Relaxed structures from a DFT study of interstitial Ag at the coherent twin boundary on (111) in Ge (Fd-3m)

They can include metastable forms, forms that only their symmetry keeps from distorting, and reference structures, such as a clean host or a free molecule. Many lattices were held, and may come from another functional. Learned potentials proposed many of the starting structures, and made any amorphous part.

A periodic cell with the fault and a point defect at one site (1 Ag and 240 Ge atoms, charge +1), relaxed in r2SCAN:
241
Lattice="12.0491 -6.9566 0 0 13.9131 0 0 0 32.8123" pbc="T T T"
Ag 0.002 11.59 1.615
Ge 6.052 -3.471 2.442
Ge 10.027 -3.46 2.442
Ge 4.036 0.011 2.441
Ge 8.028 -0.024 2.441
Ge 2.028 3.497 2.442
Ge 6.002 3.485 2.442
Ge 0.003 6.936 2.44
Ge 4.026 6.933 2.442
Ge 8.016 6.968 2.44
Ge 0.001 0.13 2.496
Ge 9.929 3.414 2.498
Ge 2.125 10.37 2.498
Ge 8.043 -4.636 3.28
Ge 6.025 -1.164 3.28
Ge 10.04 -1.153 3.28
Ge 2.048 -1.137 3.305
Ge 4.013 2.32 3.28
Ge 7.94 2.264 3.315
Ge 0.004 2.429 3.314
Ge 2.016 5.804 3.28
Ge 6.03 5.791 3.28
Ge 10.006 5.82 3.306
Ge 0.003 9.233 3.306
Ge 4.117 9.221 3.315
Ge 8.035 -4.635 5.735
Ge 6.028 -1.159 5.736
Ge 10.042 -1.159 5.735
Ge 4.019 2.321 5.736
Ge 2.012 5.797 5.735
Ge 6.025 5.797 5.736
Ge 2.012 -1.157 5.758
Ge 0.002 2.329 5.763
Ge 8.027 2.315 5.764
Ge 10.042 5.799 5.758
Ge 0.003 9.275 5.758
Ge 4.028 9.271 5.763
Ge 10.04 -5.791 6.565
Ge 4.025 -2.316 6.565
Ge 8.036 -2.317 6.559
Ge 2.015 1.166 6.566
Ge 6.018 1.155 6.57
Ge 10.042 1.155 6.565
Ge 4.02 4.639 6.56
Ge 8.03 4.64 6.565
Ge 0.003 4.651 6.569
Ge 2.014 8.111 6.565
Ge 6.038 8.111 6.57
Ge 0.003 11.596 6.566
Ge 10.045 -5.793 9.043
Ge 4.022 -2.318 9.042
Ge 8.037 -2.317 9.038
Ge 2.012 1.164 9.043
Ge 6.024 1.159 9.046
Ge 10.043 1.16 9.043
Ge 0.004 4.644 9.045
Ge 4.02 4.639 9.038
Ge 8.034 4.638 9.043
Ge 2.014 8.117 9.042
Ge 6.033 8.115 9.046
Ge 0.004 11.596 9.043
Ge 8.037 -4.635 9.862
Ge 2.013 -1.157 9.858
Ge 6.029 -1.16 9.862
Ge 10.042 -1.158 9.861
Ge 0.003 2.323 9.86
Ge 4.018 2.322 9.862
Ge 8.033 2.319 9.86
Ge 2.013 5.799 9.861
Ge 6.027 5.797 9.862
Ge 10.043 5.799 9.858
Ge 0.003 9.275 9.858
Ge 4.022 9.275 9.86
Ge 8.038 -4.635 12.315
Ge 2.014 -1.157 12.313
Ge 6.03 -1.158 12.315
Ge 10.045 -1.157 12.315
Ge 0.005 2.322 12.314
Ge 4.021 2.322 12.315
Ge 8.037 2.321 12.314
Ge 2.014 5.799 12.315
Ge 6.029 5.799 12.315
Ge 10.046 5.799 12.313
Ge 0.005 9.278 12.313
Ge 4.022 9.277 12.313
Ge 6.029 -3.477 13.129
Ge 10.046 -3.476 13.128
Ge 0.005 0.002 13.126
Ge 4.021 0.002 13.127
Ge 8.037 0.002 13.128
Ge 2.012 3.48 13.129
Ge 6.029 3.48 13.129
Ge 10.045 3.48 13.126
Ge 0.004 6.959 13.127
Ge 4.021 6.959 13.128
Ge 8.037 6.958 13.127
Ge 2.013 10.437 13.126
Ge 6.029 -3.476 15.584
Ge 10.046 -3.476 15.584
Ge 0.005 0.002 15.583
Ge 4.021 0.002 15.584
Ge 8.038 0.003 15.584
Ge 2.013 3.48 15.584
Ge 6.03 3.48 15.584
Ge 10.046 3.481 15.583
Ge 0.005 6.959 15.583
Ge 4.021 6.959 15.584
Ge 8.038 6.959 15.583
Ge 2.013 10.437 15.583
Ge 10.045 -5.796 16.398
Ge 4.02 -2.317 16.398
Ge 8.037 -2.317 16.397
Ge 2.012 1.161 16.398
Ge 6.029 1.161 16.399
Ge 10.045 1.161 16.398
Ge 0.004 4.64 16.399
Ge 4.021 4.64 16.397
Ge 8.038 4.64 16.398
Ge 2.012 8.118 16.398
Ge 6.029 8.117 16.398
Ge 0.004 11.596 16.398
Ge 10.046 -5.795 18.854
Ge 4.021 -2.317 18.855
Ge 8.038 -2.317 18.853
Ge 2.013 1.161 18.855
Ge 6.03 1.161 18.855
Ge 10.046 1.162 18.855
Ge 0.005 4.64 18.855
Ge 4.022 4.64 18.853
Ge 8.038 4.64 18.855
Ge 2.013 8.118 18.854
Ge 6.03 8.118 18.855
Ge 0.005 11.596 18.854
Ge 8.037 -4.635 19.667
Ge 2.013 -1.158 19.669
Ge 6.03 -1.158 19.667
Ge 10.045 -1.158 19.667
Ge 0.004 2.321 19.668
Ge 4.021 2.321 19.667
Ge 8.037 2.32 19.668
Ge 2.013 5.798 19.667
Ge 6.029 5.798 19.667
Ge 10.045 5.799 19.668
Ge 0.005 9.277 19.668
Ge 4.021 9.277 19.668
Ge 8.037 -4.634 22.121
Ge 2.014 -1.157 22.123
Ge 6.031 -1.158 22.121
Ge 10.045 -1.159 22.121
Ge 0.005 2.321 22.122
Ge 4.022 2.322 22.121
Ge 8.038 2.321 22.122
Ge 2.014 5.798 22.121
Ge 6.029 5.799 22.121
Ge 10.046 5.8 22.122
Ge 0.005 9.277 22.122
Ge 4.022 9.277 22.121
Ge 6.028 -3.476 22.941
Ge 10.045 -3.478 22.94
Ge 0.005 0.002 22.94
Ge 4.023 0.003 22.936
Ge 8.038 0.002 22.94
Ge 2.013 3.479 22.94
Ge 6.03 3.48 22.941
Ge 10.045 3.479 22.939
Ge 0.004 6.955 22.936
Ge 4.02 6.958 22.94
Ge 8.035 6.959 22.936
Ge 2.013 10.436 22.939
Ge 6.028 -3.476 25.418
Ge 10.044 -3.478 25.417
Ge 0.004 0.003 25.417
Ge 4.027 0.005 25.412
Ge 8.038 0.001 25.418
Ge 2.013 3.478 25.417
Ge 6.029 3.481 25.418
Ge 10.043 3.478 25.416
Ge 0.004 6.95 25.411
Ge 4.019 6.958 25.417
Ge 8.03 6.961 25.411
Ge 2.014 10.435 25.416
Ge 8.036 -4.635 26.236
Ge 2.02 -1.154 26.224
Ge 6.031 -1.157 26.237
Ge 10.046 -1.16 26.236
Ge 0.005 2.322 26.238
Ge 4.023 2.322 26.237
Ge 8.037 2.32 26.238
Ge 2.014 5.797 26.236
Ge 6.028 5.8 26.236
Ge 10.039 5.802 26.223
Ge 0.005 9.269 26.223
Ge 4.022 9.277 26.238
Ge 8.032 -4.634 28.691
Ge 6.032 -1.157 28.691
Ge 10.044 -1.164 28.691
Ge 2.035 -1.145 28.676
Ge 0.003 2.322 28.693
Ge 4.023 2.322 28.691
Ge 8.034 2.318 28.693
Ge 2.012 5.793 28.691
Ge 6.024 5.8 28.691
Ge 10.019 5.812 28.675
Ge 0.003 9.247 28.675
Ge 4.022 9.275 28.693
Ge 0.003 11.595 29.39
Ge 10.042 -5.788 29.508
Ge 4.028 -2.319 29.509
Ge 8.037 -2.318 29.512
Ge 2.015 1.168 29.509
Ge 6.028 1.16 29.513
Ge 10.039 1.154 29.508
Ge 0.004 4.639 29.512
Ge 4.021 4.639 29.513
Ge 8.028 4.637 29.508
Ge 2.017 8.111 29.509
Ge 6.029 8.117 29.512
Ge 0.002 11.597 31.83
Ge 10.022 -5.782 31.966
Ge 4.041 -2.306 31.967
Ge 8.035 -2.317 31.971
Ge 10.044 1.136 31.966
Ge 2.032 1.173 31.966
Ge 6.03 1.162 31.971
Ge 0.003 4.635 31.97
Ge 4.019 4.639 31.971
Ge 8.014 4.651 31.966
Ge 2.011 8.093 31.967
Ge 6.024 8.119 31.97
Ge 6.035 -3.479 32.795
Ge 10.043 -3.469 32.795
Ge 0.002 0.048 32.766
Ge 4.026 0.005 32.797
Ge 8.031 -0.003 32.795
Ge 2.013 3.487 32.795
Ge 6.021 3.477 32.795
Ge 10.004 3.457 32.767
Ge 0.004 6.95 32.797
Ge 4.025 6.954 32.795
Ge 8.029 6.962 32.797
Ge 2.051 10.414 32.767

A periodic cell with the fault and a point defect at one site (1 Ag and 240 Ge atoms, charge +1), relaxed in r2SCAN:
241
Lattice="12.0491 -6.9566 0 0 13.9131 0 0 0 32.8123" pbc="T T T"
Ge 6.029 -3.48 2.436
Ge 10.04 -3.48 2.429
Ge 4.025 -0.007 2.429
Ge 8.031 0.002 2.43
Ge 2.013 3.476 2.427
Ge 6.035 3.476 2.429
Ge 10.046 3.476 2.435
Ge 0.002 6.96 2.429
Ge 4.024 6.959 2.429
Ge 8.044 6.958 2.43
Ge 2.013 10.425 2.43
Ge 0.002 13.906 2.429
Ge 10.042 -1.158 3.237
Ge 0.003 2.316 3.232
Ge 4.024 2.316 3.231
Ge 2.014 5.798 3.231
Ge 6.035 5.798 3.237
Ge 2.014 12.747 3.237
Ge 8.037 -4.639 3.254
Ge 6.03 -1.163 3.254
Ge 8.04 2.318 3.254
Ge 10.046 5.794 3.254
Ge 0.004 9.275 3.254
Ge 4.023 9.274 3.254
Ge 12.033 -4.652 5.686
Ge 8.04 -4.637 5.71
Ge 6.022 -1.161 5.71
Ge 9.983 -1.128 5.69
Ge 4.041 2.304 5.685
Ge 8.033 2.32 5.71
Ge 2.011 5.818 5.686
Ge 6.088 5.829 5.69
Ge 10.05 5.796 5.71
Ge 0.002 9.267 5.71
Ge 4.021 9.267 5.71
Ge 2.012 12.681 5.69
Ge 8.02 -2.325 6.545
Ge 11.991 -2.285 6.499
Ge 2.014 1.086 6.499
Ge 6.037 1.153 6.544
Ge 10.04 1.173 6.545
Ge 8.053 4.632 6.544
Ge 12.042 4.623 6.544
Ge 4.081 4.67 6.499
Ge 2.012 8.122 6.544
Ge 6.034 8.129 6.545
Ge 10.038 8.11 6.545
Ge 4.031 11.579 6.545
Ag 2.011 3.473 7.788
Ge 8.019 -2.325 9.023
Ge 6.036 1.152 9.023
Ge 10.039 1.172 9.023
Ge 8.053 4.632 9.023
Ge 12.041 4.622 9.023
Ge 2.012 8.122 9.023
Ge 6.034 8.129 9.023
Ge 10.037 8.109 9.023
Ge 4.031 11.579 9.023
Ge 11.99 -2.285 9.069
Ge 2.013 1.085 9.069
Ge 4.081 4.67 9.069
Ge 12.031 -4.653 9.882
Ge 8.039 -4.637 9.858
Ge 6.021 -1.161 9.858
Ge 9.981 -1.128 9.878
Ge 4.041 2.303 9.882
Ge 8.032 2.32 9.858
Ge 2.01 5.819 9.882
Ge 6.088 5.828 9.878
Ge 10.049 5.795 9.858
Ge 0.001 9.266 9.858
Ge 4.021 9.266 9.858
Ge 2.01 12.679 9.878
Ge 8.035 -4.64 12.314
Ge 6.028 -1.164 12.314
Ge 10.039 -1.16 12.331
Ge 0.001 2.315 12.337
Ge 4.022 2.315 12.337
Ge 8.038 2.317 12.313
Ge 2.011 5.797 12.336
Ge 6.032 5.797 12.331
Ge 10.044 5.793 12.314
Ge 0.002 9.273 12.313
Ge 4.021 9.273 12.313
Ge 2.011 12.746 12.331
Ge 10.038 -3.482 13.138
Ge 4.022 -0.008 13.138
Ge 8.029 0 13.138
Ge 2.011 3.475 13.141
Ge 6.033 3.475 13.139
Ge 10.044 3.475 13.132
Ge 0 6.958 13.138
Ge 4.021 6.958 13.138
Ge 8.042 6.957 13.137
Ge 2.011 10.424 13.137
Ge 6.027 10.431 13.132
Ge 0 13.905 13.139
Ge 6.028 -3.481 15.59
Ge 10.042 -3.48 15.595
Ge 4.019 -0.005 15.595
Ge 8.034 -0.001 15.594
Ge 2.011 3.476 15.597
Ge 6.03 3.477 15.595
Ge 10.044 3.476 15.59
Ge 0.001 6.955 15.595
Ge 4.021 6.955 15.595
Ge 8.038 6.955 15.594
Ge 2.011 10.429 15.594
Ge 0.003 13.908 15.595
Ge 10.045 -5.8 16.41
Ge 8.033 -2.321 16.409
Ge 2.011 1.155 16.409
Ge 6.026 1.157 16.41
Ge 10.042 1.158 16.408
Ge 0.001 4.635 16.409
Ge 4.02 4.635 16.408
Ge 8.038 4.635 16.409
Ge 2.011 8.111 16.409
Ge 6.029 8.114 16.408
Ge 0.002 11.589 16.409
Ge 4.019 11.589 16.408
Ge 10.045 -5.799 18.866
Ge 8.035 -2.321 18.865
Ge 2.012 1.156 18.865
Ge 6.028 1.157 18.866
Ge 10.044 1.157 18.865
Ge 0.003 4.635 18.865
Ge 4.02 4.635 18.865
Ge 8.037 4.636 18.865
Ge 2.012 8.113 18.866
Ge 6.029 8.114 18.865
Ge 0.003 11.591 18.865
Ge 4.02 11.591 18.865
Ge 8.036 -4.64 19.68
Ge 6.027 -1.162 19.68
Ge 10.043 -1.162 19.678
Ge 0.003 2.316 19.679
Ge 4.019 2.316 19.679
Ge 8.035 2.316 19.679
Ge 2.011 5.794 19.679
Ge 6.028 5.795 19.678
Ge 10.044 5.794 19.679
Ge 0.003 9.272 19.679
Ge 4.019 9.272 19.679
Ge 2.011 12.75 19.679
Ge 8.038 -4.639 22.133
Ge 2.014 -1.161 22.133
Ge 6.029 -1.161 22.133
Ge 10.046 -1.161 22.132
Ge 0.005 2.318 22.133
Ge 4.021 2.317 22.133
Ge 8.038 2.317 22.133
Ge 2.014 5.795 22.133
Ge 6.03 5.796 22.132
Ge 10.046 5.796 22.133
Ge 0.005 9.274 22.133
Ge 4.022 9.274 22.133
Ge 6.029 -3.48 22.951
Ge 10.045 -3.48 22.951
Ge 0.005 -0.002 22.951
Ge 4.02 -0.002 22.951
Ge 8.037 -0.002 22.951
Ge 2.013 3.476 22.951
Ge 6.029 3.477 22.95
Ge 10.046 3.476 22.951
Ge 0.004 6.954 22.95
Ge 4.021 6.954 22.951
Ge 8.037 6.955 22.951
Ge 2.013 10.433 22.951
Ge 6.029 -3.479 25.428
Ge 10.046 -3.479 25.428
Ge 0.005 -0.001 25.427
Ge 4.021 -0.001 25.428
Ge 8.037 -0.001 25.428
Ge 2.013 3.477 25.428
Ge 6.029 3.478 25.427
Ge 10.046 3.478 25.428
Ge 0.005 6.955 25.427
Ge 4.021 6.956 25.428
Ge 8.038 6.956 25.428
Ge 2.013 10.434 25.428
Ge 8.039 -4.638 26.246
Ge 2.014 -1.16 26.246
Ge 6.03 -1.16 26.246
Ge 10.046 -1.159 26.246
Ge 0.006 2.319 26.246
Ge 4.022 2.319 26.246
Ge 8.038 2.319 26.246
Ge 2.014 5.797 26.246
Ge 6.03 5.797 26.246
Ge 10.047 5.797 26.246
Ge 0.006 9.275 26.246
Ge 4.022 9.275 26.246
Ge 8.038 -4.638 28.7
Ge 2.014 -1.161 28.7
Ge 6.029 -1.16 28.7
Ge 10.045 -1.16 28.7
Ge 0.006 2.318 28.7
Ge 4.021 2.318 28.7
Ge 8.038 2.318 28.7
Ge 2.013 5.796 28.7
Ge 6.031 5.797 28.7
Ge 10.047 5.796 28.7
Ge 0.005 9.274 28.699
Ge 4.022 9.274 28.7
Ge 10.048 -5.797 29.513
Ge 4.023 -2.32 29.514
Ge 8.038 -2.319 29.514
Ge 2.015 1.158 29.514
Ge 6.03 1.159 29.513
Ge 10.046 1.16 29.514
Ge 0.006 4.637 29.514
Ge 4.023 4.638 29.514
Ge 8.04 4.638 29.514
Ge 2.014 8.115 29.513
Ge 6.031 8.116 29.514
Ge 0.006 11.593 29.514
Ge 10.047 -5.798 31.97
Ge 4.022 -2.322 31.971
Ge 8.036 -2.319 31.971
Ge 2.014 1.157 31.971
Ge 6.029 1.159 31.97
Ge 10.044 1.16 31.971
Ge 0.004 4.637 31.971
Ge 4.023 4.637 31.971
Ge 8.04 4.637 31.971
Ge 2.013 8.113 31.97
Ge 6.032 8.116 31.971
Ge 0.005 11.591 31.971
Ge 6.031 -3.479 32.79
Ge 10.045 -3.478 32.784
Ge 0.006 -0.003 32.785
Ge 4.022 -0.003 32.784
Ge 8.036 0 32.785
Ge 2.014 3.477 32.782
Ge 6.032 3.479 32.784
Ge 10.047 3.478 32.79
Ge 0.004 6.957 32.785
Ge 4.024 6.957 32.784
Ge 8.041 6.957 32.785
Ge 2.014 10.431 32.785

A periodic cell with the fault and a point defect at one site (1 Ag and 240 Ge atoms, charge +1), relaxed in r2SCAN:
241
Lattice="12.0491 -6.9566 0 0 13.9131 0 0 0 32.8123" pbc="T T T"
Ge 6.025 -3.479 2.444
Ge 10.04 -3.477 2.444
Ge 0 0 2.446
Ge 4.016 0 2.446
Ge 8.033 0.001 2.446
Ge 2.008 3.479 2.447
Ge 6.025 3.479 2.447
Ge 10.043 3.48 2.444
Ge -0.001 6.958 2.444
Ge 4.017 6.957 2.446
Ge 8.034 6.958 2.444
Ge 2.008 10.434 2.444
Ge 8.034 -4.637 3.26
Ge 2.009 -1.161 3.258
Ge 6.026 -1.16 3.258
Ge 10.042 -1.159 3.26
Ge -0.001 2.32 3.258
Ge 4.017 2.32 3.261
Ge 8.036 2.321 3.258
Ge 2.008 5.799 3.258
Ge 6.027 5.799 3.258
Ge 10.042 5.798 3.26
Ge 0.001 9.276 3.26
Ge 4.017 9.276 3.26
Ge 8.033 -4.637 5.714
Ge 12.044 -4.636 5.711
Ge 6.026 -1.164 5.711
Ge 10.042 -1.159 5.715
Ge 4.017 2.319 5.716
Ge 8.038 2.321 5.712
Ge 2.005 5.801 5.711
Ge 6.028 5.801 5.711
Ge 10.04 5.797 5.715
Ge 0 9.276 5.714
Ge 4.017 9.276 5.715
Ge 2.007 12.749 5.711
Ge 10.04 -5.797 6.534
Ge 4.018 -2.318 6.535
Ge 8.036 -2.319 6.534
Ge 2.003 1.157 6.521
Ge 6.032 1.156 6.521
Ge 10.044 1.159 6.534
Ge 0.001 4.638 6.535
Ge 4.018 4.646 6.521
Ge 8.034 4.639 6.535
Ge 2.009 8.119 6.534
Ge 6.026 8.119 6.534
Ge -0.001 11.594 6.534
Ge 4.018 -2.32 9.013
Ge 8.038 -2.321 9.011
Ge 1.986 1.147 8.997
Ge 6.05 1.146 8.997
Ge 10.047 1.159 9.012
Ge -0.001 4.64 9.013
Ge 8.037 4.64 9.014
Ge 12.047 4.635 9.012
Ge 4.018 4.666 8.997
Ge 2.009 8.122 9.011
Ge 6.027 8.122 9.011
Ge 10.038 8.115 9.012
Ge 4.018 2.319 9.72
Ge 8.034 -4.638 9.838
Ge 12.042 -4.635 9.833
Ge 6.028 -1.167 9.833
Ge 10.041 -1.159 9.837
Ge 8.042 2.321 9.833
Ge 2.004 5.804 9.833
Ge 6.031 5.804 9.833
Ge 10.043 5.798 9.837
Ge 0.001 9.276 9.838
Ge 4.017 9.275 9.837
Ge 2.006 12.746 9.833
Ge 4.019 2.32 12.158
Ge 8.036 -4.637 12.294
Ge 12.031 -4.648 12.288
Ge 6.049 -1.172 12.288
Ge 10.046 -1.16 12.292
Ge 8.057 2.308 12.288
Ge 2.01 5.823 12.288
Ge 6.028 5.823 12.288
Ge 10.04 5.796 12.292
Ge 0.003 9.276 12.294
Ge 4.019 9.28 12.292
Ge 1.989 12.742 12.288
Ge 10.036 -3.475 13.117
Ge 4.018 -0.048 13.089
Ge 8.041 -0.003 13.118
Ge 12.045 0.005 13.116
Ge 1.971 3.503 13.089
Ge 6.066 3.502 13.088
Ge 10.049 3.482 13.117
Ge 4.018 6.966 13.117
Ge 8.04 6.961 13.117
Ge 12.044 6.953 13.118
Ge 2.009 10.428 13.117
Ge 6.028 10.428 13.116
Ag 4.018 2.308 14.759
Ge 10.018 -3.484 15.575
Ge 4.019 -0.137 15.633
Ge 8.053 -0.009 15.574
Ge 12.044 0.023 15.575
Ge 1.898 3.546 15.629
Ge 6.138 3.544 15.629
Ge 10.067 3.473 15.575
Ge 12.034 6.947 15.574
Ge 4.019 6.98 15.573
Ge 8.042 6.979 15.575
Ge 1.992 10.416 15.575
Ge 6.044 10.416 15.575
Ge 10.045 -5.791 16.414
Ge 8.027 -2.319 16.414
Ge 11.955 -2.265 16.45
Ge 1.973 1.137 16.441
Ge 6.063 1.137 16.441
Ge 10.04 1.166 16.414
Ge 4.017 4.683 16.439
Ge 8.128 4.691 16.449
Ge 2.005 8.109 16.414
Ge 6.031 8.11 16.414
Ge 0.008 11.594 16.414
Ge 4.017 11.479 16.451
Ge 10.041 -5.796 18.872
Ge 8.034 -2.32 18.872
Ge 12.042 -2.314 18.901
Ge 2.008 1.159 18.896
Ge 6.027 1.159 18.895
Ge 10.044 1.16 18.872
Ge 4.018 4.639 18.894
Ge 8.042 4.642 18.901
Ge 2.008 8.117 18.872
Ge 6.028 8.117 18.872
Ge 0.001 11.593 18.872
Ge 4.018 11.584 18.902
Ge 8.033 -4.638 19.692
Ge 12.044 -4.639 19.698
Ge 6.029 -1.164 19.698
Ge 10.031 -1.154 19.702
Ge 4.017 2.319 19.699
Ge 8.04 2.318 19.698
Ge 2.007 5.802 19.698
Ge 6.027 5.802 19.698
Ge 10.052 5.803 19.702
Ge 0.001 9.275 19.692
Ge 4.017 9.262 19.703
Ge 2.005 12.749 19.698
Ge 8.035 -4.637 22.147
Ge 0.002 9.276 22.147
Ge 2.01 -1.161 22.152
Ge 6.026 -1.161 22.152
Ge 10.038 -1.156 22.154
Ge 0 2.321 22.152
Ge 4.018 2.32 22.153
Ge 8.037 2.32 22.152
Ge 2.008 5.799 22.152
Ge 6.028 5.799 22.152
Ge 10.047 5.8 22.155
Ge 4.018 9.27 22.155
Ge 10.04 -3.477 22.969
Ge 0.003 0.002 22.972
Ge 4.017 -0.001 22.968
Ge 8.031 0.002 22.972
Ge 12.048 0.002 22.969
Ge 2.008 3.479 22.968
Ge 6.027 3.479 22.968
Ge 10.044 3.48 22.969
Ge 4.017 6.953 22.973
Ge 8.036 6.958 22.969
Ge 2.009 10.433 22.969
Ge 6.026 10.432 22.969
Ge 6.025 -3.479 25.445
Ge 10.04 -3.478 25.446
Ge 0.001 0.001 25.448
Ge 4.017 0 25.445
Ge 8.032 0.001 25.448
Ge 2.008 3.478 25.445
Ge 6.025 3.479 25.445
Ge 10.042 3.478 25.446
Ge 0 6.957 25.446
Ge 4.017 6.955 25.448
Ge 8.034 6.957 25.446
Ge 2.008 10.434 25.446
Ge 8.034 -4.637 26.265
Ge 2.01 -1.159 26.264
Ge 6.025 -1.159 26.264
Ge 10.042 -1.158 26.264
Ge 0.001 2.32 26.264
Ge 4.017 2.32 26.262
Ge 8.034 2.32 26.264
Ge 2.008 5.797 26.264
Ge 6.027 5.797 26.264
Ge 10.042 5.798 26.264
Ge 0.001 9.276 26.265
Ge 4.017 9.276 26.263
Ge 8.032 -4.638 28.718
Ge 2.008 -1.16 28.717
Ge 6.024 -1.16 28.718
Ge 10.04 -1.16 28.717
Ge -0.001 2.319 28.717
Ge 4.016 2.318 28.717
Ge 8.032 2.319 28.718
Ge 2.007 5.796 28.717
Ge 6.024 5.796 28.718
Ge 10.04 5.797 28.718
Ge -0.001 9.275 28.718
Ge 4.016 9.275 28.717
Ge 10.041 -5.797 29.531
Ge 4.016 -2.319 29.531
Ge 8.033 -2.319 29.531
Ge 2.008 1.159 29.53
Ge 6.024 1.16 29.531
Ge 10.041 1.16 29.531
Ge 0 4.638 29.531
Ge 4.016 4.637 29.531
Ge 8.033 4.638 29.532
Ge 2.008 8.116 29.531
Ge 6.024 8.116 29.531
Ge 0 11.595 29.531
Ge 10.041 -5.797 31.987
Ge 4.016 -2.319 31.987
Ge 8.032 -2.318 31.987
Ge 2.008 1.159 31.987
Ge 6.024 1.159 31.987
Ge 10.04 1.16 31.987
Ge 0 4.638 31.988
Ge 4.016 4.638 31.987
Ge 8.032 4.638 31.988
Ge 2.008 8.116 31.986
Ge 6.024 8.116 31.987
Ge 0 11.595 31.987
Ge 6.025 -3.479 32.8
Ge 10.041 -3.478 32.801
Ge 0 0.001 32.802
Ge 4.017 0.001 32.802
Ge 8.033 0 32.802
Ge 2.009 3.478 32.802
Ge 6.024 3.479 32.802
Ge 10.042 3.479 32.801
Ge 0 6.957 32.801
Ge 4.017 6.957 32.802
Ge 8.033 6.957 32.801
Ge 2.008 10.434 32.801
